Relaxed structures: Pna21 ZnSiN2(010) on R-3m Bi2Te2Se(0001)

3 cells of ZnSiN2(010) on 5 of Bi2Te2Se(0001), with [101] along [10-10]; the film is strained by +3.9% and −1.8% in the plane and −0.3% along its normal. The learned potential PET-MAD placed the film on the substrate, for up to three pairs of terminations. DFT then relaxed up to 6 Å on each side of the interface, with the rest of the substrate held and the rest of the film rigid, and the same atoms of each slab alone.

The interface (30 Bi, 72 N, 15 Se, 36 Si, 30 Te and 36 Zn atoms), relaxed in r2SCAN+rVV10:
219
Lattice="0 7.4588 0 -10.7658 -3.7294 0 0 0 61.44" pbc="T T F"
Te -10.757 -3.725 6.86
Te -8.604 0.005 6.86
Te -4.298 0.005 6.86
Te -6.451 3.734 6.86
Te -2.145 3.734 6.86
Bi -8.606 -2.481 8.615
Bi -10.759 1.248 8.615
Bi -6.453 1.248 8.615
Bi -2.147 1.248 8.615
Bi -4.3 4.977 8.615
Se -10.761 -1.24 10.466
Se -6.455 -1.24 10.466
Se -8.608 2.49 10.466
Se -4.302 2.49 10.466
Se -2.148 6.219 10.466
Bi -8.613 0 12.303
Bi -4.306 0 12.303
Bi 0 0 12.303
Bi -6.46 3.729 12.303
Bi -2.153 3.729 12.303
Te -8.613 -2.486 14.062
Te -6.46 1.243 14.062
Te -2.153 1.243 14.062
Te -4.306 4.973 14.062
Te 0 4.973 14.062
Te -6.46 -1.243 17.166
Te -8.613 2.486 17.166
Te -4.306 2.486 17.166
Te 0 2.486 17.166
Te -2.153 6.216 17.166
Bi -8.613 0 18.925
Bi -4.306 0 18.925
Bi 0 0 18.925
Bi -6.46 3.729 18.925
Bi -2.153 3.729 18.925
Se -8.613 -2.486 20.771
Se -6.46 1.243 20.771
Se -2.153 1.243 20.771
Se -4.306 4.973 20.771
Se 0 4.973 20.771
Bi -6.46 -1.243 22.618
Bi -8.613 2.486 22.618
Bi -4.306 2.486 22.618
Bi 0 2.486 22.618
Bi -2.153 6.216 22.618
Te -8.613 0 24.376
Te -4.306 0 24.376
Te 0 0 24.376
Te -6.46 3.729 24.376
Te -2.153 3.729 24.376
Te -8.613 -2.486 27.481
Te -6.46 1.243 27.481
Te -2.153 1.243 27.481
Te -4.306 4.973 27.481
Te 0 4.972 27.481
Bi -6.46 -1.243 29.24
Bi -8.613 2.486 29.24
Bi -4.306 2.486 29.24
Bi 0 2.486 29.24
Bi -2.153 6.216 29.24
Se -8.665 0.017 31.073
Se -4.256 -0.042 31.063
Se -2.118 3.744 31.117
Se -6.446 3.764 31.058
Se -0.055 7.429 31.066
Bi -8.608 -2.502 32.847
Bi -6.498 1.227 32.865
Bi -4.272 4.935 32.922
Bi -2.173 1.203 33.009
Bi -0.042 4.995 32.954
Te -6.513 -1.259 34.529
Te -8.512 2.521 34.641
Te -10.747 -1.222 34.669
Te -4.387 2.428 34.694
Te -2.175 6.219 34.775
N -9.896 3.982 37.121
N -2.666 4.005 37.128
N -6.283 0.311 37.158
Zn -7.647 1.66 37.333
Zn -0.451 1.663 37.317
Zn -4.004 5.358 37.403
N -9.571 1.12 37.531
N -2.369 1.128 37.52
Si -3.298 2.528 37.53
N -5.935 4.88 37.538
Si -6.848 -1.172 37.61
Si -10.473 2.527 37.625
N -8.192 -1.214 38.663
N -4.593 2.534 38.658
N -1.028 6.245 38.695
Si -9.471 0.002 38.839
Si -2.291 0.02 38.841
Zn -5.229 0.622 38.82
Si -5.874 3.742 38.839
Zn -8.832 4.329 38.789
Zn -1.645 4.311 38.812
N -3.783 -0.844 39.011
N -7.369 2.881 38.994
N -0.19 2.863 39.002
N -9.157 1 40.261
N -1.984 1.008 40.266
N -5.569 4.732 40.268
Zn -7.067 -1.282 40.44
Si -7.645 1.859 40.405
Si -0.467 1.853 40.41
Zn -10.657 2.445 40.447
Zn -3.479 2.452 40.426
Si -4.055 5.588 40.417
N -9.948 -3.083 40.56
N -6.362 0.652 40.565
N -2.773 4.38 40.565
N -4.17 -0.808 41.797
N -7.758 2.919 41.789
N -0.58 2.919 41.792
Si -8.911 4.254 41.947
Si -1.734 4.253 41.95
Zn -9.456 -0.062 41.977
Zn -2.28 -0.06 41.977
Si -5.323 0.528 41.951
Zn -5.867 3.665 41.978
N -8.113 -1.655 42.125
N -4.522 2.076 42.123
N -0.937 5.803 42.128
N -6.319 0.212 43.352
N -9.908 3.942 43.352
N -2.731 3.942 43.352
Si -7.113 -1.339 43.524
Zn -7.664 1.809 43.511
Zn -0.487 1.809 43.511
Si -10.702 2.391 43.524
Si -3.525 2.391 43.524
Zn -4.075 5.538 43.511
N -9.546 1.052 43.685
N -2.369 1.052 43.685
N -5.957 4.782 43.685
N -8.153 -1.215 44.91
N -4.564 2.515 44.91
N -0.976 6.244 44.91
Si -9.437 -0.006 45.071
Si -2.26 -0.005 45.071
Zn -5.287 0.58 45.076
Si -5.849 3.724 45.071
Zn -8.876 4.309 45.076
Zn -1.699 4.309 45.076
N -3.775 -0.85 45.235
N -7.363 2.879 45.235
N -0.186 2.88 45.235
N -9.158 1.016 46.467
N -1.981 1.016 46.467
N -5.569 4.745 46.467
Zn -7.081 -1.285 46.627
Si -7.644 1.86 46.633
Si -0.467 1.859 46.633
Zn -10.669 2.445 46.627
Zn -3.492 2.445 46.627
Si -4.055 5.589 46.633
N -9.947 -3.08 46.792
N -6.359 0.649 46.792
N -2.77 4.379 46.792
N -4.163 -0.812 48.018
N -7.751 2.917 48.018
N -0.574 2.917 48.018
Zn -9.458 -0.056 48.192
Zn -2.281 -0.056 48.192
Si -5.319 0.527 48.178
Zn -5.87 3.673 48.192
Si -8.908 4.256 48.178
Si -1.73 4.256 48.178
N -8.112 -1.653 48.35
N -4.524 2.077 48.35
N -0.935 5.806 48.35
N -6.319 0.212 49.577
N -9.908 3.942 49.577
N -2.731 3.942 49.577
Zn -7.663 1.804 49.724
Zn -0.486 1.804 49.724
Zn -4.075 5.533 49.724
Si -7.114 -1.339 49.752
Si -10.702 2.391 49.752
Si -3.525 2.391 49.752
N -9.549 1.054 49.905
N -2.372 1.054 49.905
N -5.96 4.783 49.905
N -8.146 -1.213 51.142
N -4.557 2.517 51.142
N -0.969 6.246 51.142
Si -9.432 -0.005 51.287
Si -2.255 -0.005 51.287
Zn -5.275 0.588 51.258
Si -5.844 3.724 51.287
Zn -8.864 4.318 51.258
Zn -1.687 4.318 51.258
N -3.774 -0.857 51.433
N -7.362 2.872 51.433
N -0.185 2.872 51.433
N -9.159 1.014 52.694
N -1.982 1.014 52.694
N -5.57 4.743 52.694
Zn -7.029 -1.258 52.922
Si -7.669 1.876 52.859
Si -0.492 1.876 52.859
Zn -10.618 2.472 52.922
Zn -3.441 2.472 52.922
Si -4.081 5.605 52.859
N -9.98 -3.072 53.027
N -6.392 0.658 53.027
N -2.803 4.387 53.027
Si -5.052 0.683 54.084
Si -8.64 4.412 54.084
Si -1.463 4.412 54.084
N -4.163 -0.733 54.174
N -7.752 2.996 54.174
N -0.575 2.996 54.174
Zn -9.425 -0.27 54.3
Zn -2.247 -0.27 54.3
Zn -5.836 3.459 54.3
N -8.085 -1.587 54.601
N -4.497 2.142 54.601
N -0.908 5.872 54.601

The strained slab of Pna21 ZnSiN2(010) alone (72 N, 36 Si and 36 Zn atoms), relaxed in r2SCAN+rVV10:
144
Lattice="0 7.4588 0 -10.7658 -3.7294 0 0 0 30.72" pbc="T T F"
N -6.284 0.276 6.606
N -9.873 4.005 6.606
N -2.696 4.005 6.606
Zn -7.621 1.605 6.91
Zn -0.444 1.605 6.91
Zn -4.032 5.334 6.91
N -9.546 1.132 7.031
N -2.368 1.132 7.031
N -5.957 4.862 7.031
Si -6.852 -1.184 7.108
Si -10.44 2.546 7.108
Si -3.263 2.546 7.108
N -8.189 -1.209 8.178
N -4.6 2.52 8.178
N -1.012 6.249 8.178
Si -9.467 0.011 8.344
Si -2.29 0.011 8.344
Zn -5.237 0.603 8.291
Si -5.878 3.741 8.344
Zn -8.825 4.332 8.291
Zn -1.648 4.332 8.291
N -3.781 -0.851 8.515
N -7.37 2.879 8.515
N -0.193 2.879 8.515
N -9.158 1.004 9.773
N -1.981 1.004 9.773
N -5.57 4.733 9.773
Zn -7.07 -1.281 9.947
Si -7.644 1.858 9.923
Si -0.467 1.858 9.923
Zn -10.659 2.449 9.947
Zn -3.482 2.449 9.947
Si -4.055 5.587 9.923
N -9.948 -3.079 10.069
N -6.36 0.65 10.069
N -2.771 4.38 10.069
N -4.169 -0.81 11.304
N -7.758 2.92 11.304
N -0.581 2.92 11.304
Zn -9.456 -0.061 11.485
Zn -2.279 -0.061 11.485
Si -5.324 0.526 11.456
Zn -5.868 3.668 11.485
Si -8.912 4.255 11.456
Si -1.735 4.255 11.456
N -8.114 -1.654 11.635
N -4.525 2.075 11.635
N -0.937 5.804 11.635
N -6.32 0.213 12.86
N -9.909 3.942 12.86
N -2.731 3.942 12.86
Si -7.114 -1.338 13.032
Zn -7.665 1.809 13.019
Zn -0.487 1.809 13.019
Si -10.702 2.391 13.032
Si -3.525 2.391 13.032
Zn -4.076 5.538 13.019
N -9.546 1.053 13.194
N -2.369 1.053 13.194
N -5.958 4.782 13.194
N -8.153 -1.214 14.418
N -4.565 2.515 14.418
N -0.976 6.244 14.418
Si -9.438 -0.005 14.579
Si -2.261 -0.005 14.579
Zn -5.288 0.58 14.584
Si -5.849 3.724 14.579
Zn -8.877 4.309 14.584
Zn -1.699 4.309 14.584
N -3.775 -0.85 14.744
N -7.364 2.88 14.744
N -0.187 2.88 14.744
N -9.159 1.016 15.976
N -1.981 1.016 15.976
N -5.57 4.746 15.976
Zn -7.081 -1.284 16.135
Si -7.644 1.86 16.141
Si -0.467 1.86 16.141
Zn -10.67 2.445 16.135
Zn -3.493 2.445 16.135
Si -4.056 5.589 16.141
N -9.948 -3.08 16.3
N -6.359 0.65 16.3
N -2.77 4.379 16.3
N -4.163 -0.812 17.526
N -7.752 2.917 17.526
N -0.575 2.917 17.526
Zn -9.459 -0.056 17.7
Zn -2.281 -0.056 17.7
Si -5.319 0.527 17.687
Zn -5.87 3.674 17.7
Si -8.908 4.256 17.687
Si -1.731 4.256 17.687
N -8.113 -1.652 17.859
N -4.524 2.077 17.859
N -0.935 5.807 17.859
N -6.32 0.213 19.085
N -9.909 3.942 19.085
N -2.731 3.942 19.085
Zn -7.664 1.804 19.232
Zn -0.487 1.804 19.232
Zn -4.075 5.534 19.232
Si -7.114 -1.338 19.26
Si -10.703 2.391 19.26
Si -3.526 2.391 19.26
N -9.549 1.054 19.413
N -2.372 1.054 19.413
N -5.961 4.784 19.413
N -8.146 -1.213 20.651
N -4.558 2.517 20.651
N -0.969 6.246 20.651
Si -9.433 -0.005 20.795
Si -2.256 -0.005 20.795
Zn -5.276 0.589 20.766
Si -5.844 3.725 20.795
Zn -8.864 4.318 20.766
Zn -1.687 4.318 20.766
N -3.774 -0.857 20.941
N -7.363 2.872 20.941
N -0.185 2.872 20.941
N -9.159 1.014 22.203
N -1.982 1.014 22.203
N -5.571 4.743 22.203
Zn -7.029 -1.257 22.43
Si -7.67 1.876 22.367
Si -0.492 1.876 22.367
Zn -10.618 2.472 22.43
Zn -3.441 2.472 22.43
Si -4.081 5.606 22.367
N -9.981 -3.071 22.536
N -6.392 0.658 22.536
N -2.803 4.387 22.536
Si -5.052 0.683 23.593
Si -8.641 4.412 23.593
Si -1.464 4.412 23.593
N -4.164 -0.733 23.683
N -7.752 2.996 23.683
N -0.575 2.996 23.683
Zn -9.425 -0.27 23.808
Zn -2.248 -0.27 23.808
Zn -5.836 3.46 23.808
N -8.086 -1.587 24.109
N -4.497 2.142 24.109
N -0.909 5.872 24.109

The interface (30 Bi, 72 N, 15 Se, 36 Si, 30 Te and 36 Zn atoms), relaxed in r2SCAN+rVV10:
219
Lattice="0 7.4588 0 -10.7658 -3.7294 0 0 0 61.44" pbc="T T F"
Te -10.757 -3.725 6.912
Te -8.604 0.005 6.912
Te -4.298 0.005 6.912
Te -6.451 3.734 6.912
Te -2.145 3.734 6.912
Bi -8.606 -2.481 8.667
Bi -10.759 1.248 8.667
Bi -6.453 1.248 8.667
Bi -2.147 1.248 8.667
Bi -4.3 4.977 8.667
Se -10.761 -1.24 10.518
Se -6.455 -1.24 10.518
Se -8.608 2.49 10.518
Se -4.302 2.49 10.518
Se -2.148 6.219 10.518
Bi -8.613 0 12.355
Bi -4.306 0 12.355
Bi 0 0 12.355
Bi -6.46 3.729 12.355
Bi -2.153 3.729 12.355
Te -8.613 -2.486 14.114
Te -6.46 1.243 14.114
Te -2.153 1.243 14.114
Te -4.306 4.973 14.114
Te 0 4.973 14.114
Te -6.46 -1.243 17.218
Te -8.613 2.486 17.218
Te -4.306 2.486 17.218
Te 0 2.486 17.218
Te -2.153 6.216 17.218
Bi -8.613 0 18.977
Bi -4.306 0 18.977
Bi 0 0 18.977
Bi -6.46 3.729 18.977
Bi -2.153 3.729 18.977
Se -8.613 -2.486 20.823
Se -6.46 1.243 20.823
Se -2.153 1.243 20.823
Se -4.306 4.973 20.823
Se 0 4.973 20.823
Bi -6.46 -1.243 22.67
Bi -8.613 2.486 22.67
Bi -4.306 2.486 22.67
Bi 0 2.486 22.67
Bi -2.153 6.216 22.67
Te -8.613 0 24.429
Te -4.306 0 24.429
Te 0 0 24.429
Te -6.46 3.729 24.429
Te -2.153 3.729 24.429
Te -8.613 -2.486 27.533
Te -6.46 1.243 27.533
Te -2.153 1.243 27.533
Te -4.306 4.973 27.533
Te 0 4.972 27.533
Bi -6.46 -1.243 29.292
Bi -8.613 2.486 29.292
Bi -4.306 2.486 29.292
Bi 0 2.486 29.292
Bi -2.153 6.216 29.292
Se -8.598 -0.004 31.083
Se -0.023 0.074 31.142
Se -2.169 3.705 31.126
Se -4.32 -0.049 31.152
Se -6.426 3.735 31.158
Bi -8.554 -2.509 32.933
Bi -0.026 4.906 32.859
Bi -2.132 1.124 32.963
Bi -6.476 1.167 33.057
Bi -4.379 4.881 33.064
Te -0.005 2.493 34.586
Te -8.684 2.505 34.662
Te -2.057 6.112 34.724
Te -6.446 -1.269 34.821
Te -4.373 2.382 34.814
N -7.246 0.727 37.196
N -0.085 0.714 37.176
N -3.668 4.503 37.191
Zn -4.221 -1.139 37.431
Zn -7.816 2.584 37.358
Zn -0.61 2.558 37.444
Si -1.356 -0.275 37.501
N -10.089 0.309 37.514
N -2.935 0.327 37.495
Si -4.912 3.464 37.496
N -6.502 4.032 37.484
Si -8.505 -0.226 37.629
N -8.284 -1.559 38.674
N -4.688 2.204 38.658
N -1.115 5.921 38.656
Zn -9.745 -2.994 38.795
Zn -6.13 0.765 38.809
Si -10.362 1.374 38.849
Si -3.179 1.37 38.848
Zn -2.564 4.487 38.804
Si -6.758 5.078 38.84
N -5.489 -1.167 39.034
N -9.066 2.56 39.019
N -1.893 2.569 39.029
N -10.479 0.322 40.262
N -3.304 0.32 40.258
N -6.884 4.039 40.255
Si -4.44 -1.04 40.416
Zn -1.412 -0.43 40.44
Si -8.024 2.688 40.407
Si -0.849 2.693 40.417
Zn -4.991 3.298 40.441
Zn -8.588 -0.43 40.466
N -7.22 1.138 40.572
N -0.045 1.142 40.571
N -3.632 4.873 40.576
N -5.436 -0.724 41.817
N -9.023 3.005 41.81
N -1.848 3.006 41.816
Si -9.823 -2.904 41.972
Zn -6.781 -2.316 41.962
Si -6.232 0.828 41.975
Zn -10.372 1.422 41.969
Zn -3.194 1.418 41.967
Si -2.645 4.559 41.975
N -8.672 -1.562 42.138
N -5.084 2.171 42.135
N -1.495 5.902 42.135
N -7.275 0.708 43.362
N -0.097 0.708 43.362
N -3.686 4.437 43.362
Zn -4.409 -1.087 43.528
Si -8.559 -0.502 43.523
Zn -7.998 2.643 43.528
Zn -0.821 2.643 43.528
Si -4.97 3.228 43.523
Si -1.382 6.957 43.523
N -10.073 0.343 43.688
N -2.896 0.343 43.688
N -6.485 4.072 43.688
N -8.28 -1.523 44.92
N -4.691 2.206 44.92
N -1.103 5.936 44.92
Zn -9.791 -2.952 45.079
Zn -6.202 0.778 45.079
Si -10.354 1.363 45.085
Si -3.177 1.363 45.085
Zn -2.614 4.507 45.079
Si -6.765 5.092 45.085
N -5.48 -1.156 45.244
N -9.069 2.573 45.244
N -1.892 2.573 45.244
N -10.462 0.305 46.47
N -3.284 0.305 46.47
N -6.873 4.035 46.47
Si -4.441 -1.034 46.631
Zn -8.58 -0.451 46.644
Zn -1.402 -0.451 46.644
Si -8.029 2.696 46.631
Si -0.852 2.696 46.631
Zn -4.991 3.278 46.644
N -7.234 1.145 46.803
N -0.057 1.145 46.803
N -3.645 4.875 46.803
N -5.441 -0.719 48.029
N -9.03 3.01 48.029
N -1.852 3.01 48.029
Si -9.823 -2.898 48.201
Zn -6.786 -2.316 48.188
Si -6.235 0.832 48.201
Zn -10.374 1.414 48.188
Zn -3.197 1.414 48.188
Si -2.646 4.561 48.201
N -8.668 -1.559 48.363
N -5.079 2.17 48.363
N -1.49 5.899 48.363
N -7.275 0.708 49.587
N -0.097 0.708 49.587
N -3.686 4.437 49.587
Zn -4.397 -1.085 49.742
Si -8.558 -0.503 49.75
Zn -7.986 2.644 49.742
Zn -0.809 2.644 49.742
Si -4.969 3.226 49.75
Si -1.381 6.956 49.75
N -10.069 0.346 49.901
N -2.892 0.346 49.901
N -6.481 4.076 49.901
N -8.275 -1.514 51.15
N -4.686 2.215 51.15
N -1.098 5.944 51.15
Zn -9.762 -2.96 51.258
Zn -6.173 0.769 51.258
Si -10.348 1.367 51.295
Si -3.17 1.367 51.295
Zn -2.585 4.499 51.258
Si -6.759 5.096 51.295
N -5.459 -1.164 51.457
N -9.048 2.565 51.457
N -1.871 2.565 51.457
N -10.456 0.311 52.686
N -3.279 0.311 52.686
N -6.868 4.04 52.686
Si -4.422 -1.03 52.864
Zn -8.597 -0.407 52.949
Zn -1.42 -0.407 52.949
Si -8.011 2.699 52.864
Si -0.834 2.699 52.864
Zn -5.009 3.322 52.949
N -7.249 1.134 53.04
N -0.072 1.134 53.04
N -3.661 4.863 53.04
Si -9.534 -2.853 54.113
Si -5.945 0.876 54.113
Si -2.356 4.606 54.113
N -5.439 -0.727 54.23
N -9.028 3.002 54.23
N -1.851 3.002 54.23
Zn -6.834 -2.056 54.275
Zn -10.423 1.673 54.275
Zn -3.245 1.673 54.275
N -8.643 -1.563 54.572
N -5.055 2.167 54.572
N -1.466 5.896 54.572

The strained slab of Pna21 ZnSiN2(010) alone (72 N, 36 Si and 36 Zn atoms), relaxed in r2SCAN+rVV10:
144
Lattice="0 7.4588 0 -10.7658 -3.7294 0 0 0 30.72" pbc="T T F"
N -7.247 0.733 6.651
N -0.07 0.733 6.651
N -3.658 4.463 6.651
Zn -4.168 -1.171 6.926
Zn -7.756 2.558 6.926
Zn -0.579 2.558 6.926
N -10.097 0.315 6.988
N -2.919 0.315 6.988
N -6.508 4.044 6.988
Si -8.506 -0.213 7.088
Si -1.329 -0.213 7.088
Si -4.917 3.516 7.088
N -8.285 -1.532 8.165
N -4.696 2.197 8.165
N -1.107 5.926 8.165
Zn -9.728 -2.984 8.283
Zn -6.139 0.746 8.283
Si -10.357 1.368 8.34
Si -3.18 1.368 8.34
Zn -2.551 4.475 8.283
Si -6.769 5.097 8.34
N -5.479 -1.168 8.524
N -9.068 2.561 8.524
N -1.891 2.561 8.524
N -10.48 0.32 9.756
N -3.303 0.32 9.756
N -6.891 4.049 9.756
Si -4.438 -1.04 9.914
Si -8.027 2.69 9.913
Si -0.85 2.689 9.914
Zn -8.588 -0.427 9.961
Zn -1.411 -0.427 9.961
Zn -5 3.302 9.961
N -7.219 1.141 10.069
N -0.041 1.141 10.069
N -3.63 4.87 10.069
N -5.435 -0.724 11.315
N -9.024 3.005 11.315
N -1.847 3.005 11.315
Si -9.822 -2.902 11.472
Zn -6.782 -2.312 11.467
Si -6.234 0.827 11.472
Zn -10.371 1.418 11.467
Zn -3.194 1.418 11.467
Si -2.645 4.556 11.472
N -8.672 -1.56 11.637
N -5.084 2.169 11.637
N -1.495 5.899 11.637
N -7.274 0.707 12.862
N -0.096 0.707 12.862
N -3.685 4.436 12.862
Zn -4.408 -1.087 13.028
Si -8.558 -0.502 13.023
Zn -7.997 2.642 13.028
Zn -0.819 2.642 13.028
Si -4.969 3.227 13.023
Si -1.381 6.956 13.023
N -10.072 0.342 13.187
N -2.895 0.342 13.187
N -6.484 4.072 13.187
N -8.279 -1.524 14.419
N -4.69 2.206 14.419
N -1.101 5.935 14.419
Zn -9.79 -2.952 14.579
Zn -6.201 0.777 14.579
Si -10.353 1.362 14.585
Si -3.176 1.362 14.585
Zn -2.613 4.506 14.579
Si -6.764 5.091 14.585
N -5.479 -1.157 14.744
N -9.068 2.572 14.744
N -1.891 2.572 14.744
N -10.461 0.305 15.97
N -3.283 0.304 15.97
N -6.872 4.034 15.97
Si -4.44 -1.034 16.131
Zn -8.579 -0.452 16.144
Zn -1.401 -0.452 16.144
Si -8.028 2.695 16.131
Si -0.851 2.695 16.131
Zn -4.99 3.278 16.144
N -7.233 1.145 16.302
N -0.056 1.145 16.302
N -3.644 4.874 16.302
N -5.44 -0.72 17.529
N -9.029 3.009 17.529
N -1.851 3.009 17.529
Si -9.822 -2.898 17.701
Zn -6.785 -2.316 17.688
Si -6.234 0.831 17.701
Zn -10.373 1.413 17.688
Zn -3.196 1.413 17.688
Si -2.645 4.56 17.701
N -8.666 -1.56 17.863
N -5.078 2.169 17.863
N -1.489 5.899 17.863
N -7.274 0.707 19.087
N -0.096 0.707 19.087
N -3.685 4.436 19.087
Zn -4.396 -1.086 19.242
Si -8.557 -0.504 19.249
Zn -7.985 2.644 19.242
Zn -0.808 2.644 19.242
Si -4.968 3.226 19.249
Si -1.38 6.955 19.249
N -10.068 0.346 19.401
N -2.891 0.346 19.401
N -6.48 4.075 19.401
N -8.274 -1.515 20.65
N -4.685 2.214 20.65
N -1.097 5.944 20.65
Zn -9.761 -2.961 20.758
Zn -6.172 0.769 20.758
Si -10.347 1.366 20.795
Si -3.169 1.366 20.795
Zn -2.584 4.498 20.758
Si -6.758 5.096 20.795
N -5.458 -1.165 20.956
N -9.047 2.565 20.956
N -1.87 2.565 20.956
N -10.455 0.31 22.186
N -3.278 0.31 22.186
N -6.867 4.039 22.186
Si -4.421 -1.031 22.364
Zn -8.596 -0.408 22.449
Zn -1.419 -0.408 22.449
Si -8.01 2.699 22.364
Si -0.832 2.699 22.364
Zn -5.008 3.322 22.449
N -7.248 1.133 22.54
N -0.071 1.133 22.54
N -3.66 4.862 22.54
Si -9.533 -2.854 23.612
Si -5.944 0.875 23.612
Si -2.355 4.605 23.612
N -5.438 -0.728 23.729
N -9.027 3.001 23.729
N -1.85 3.001 23.729
Zn -6.833 -2.057 23.774
Zn -10.422 1.672 23.774
Zn -3.244 1.672 23.774
N -8.643 -1.563 24.071
N -5.054 2.166 24.071
N -1.465 5.895 24.071
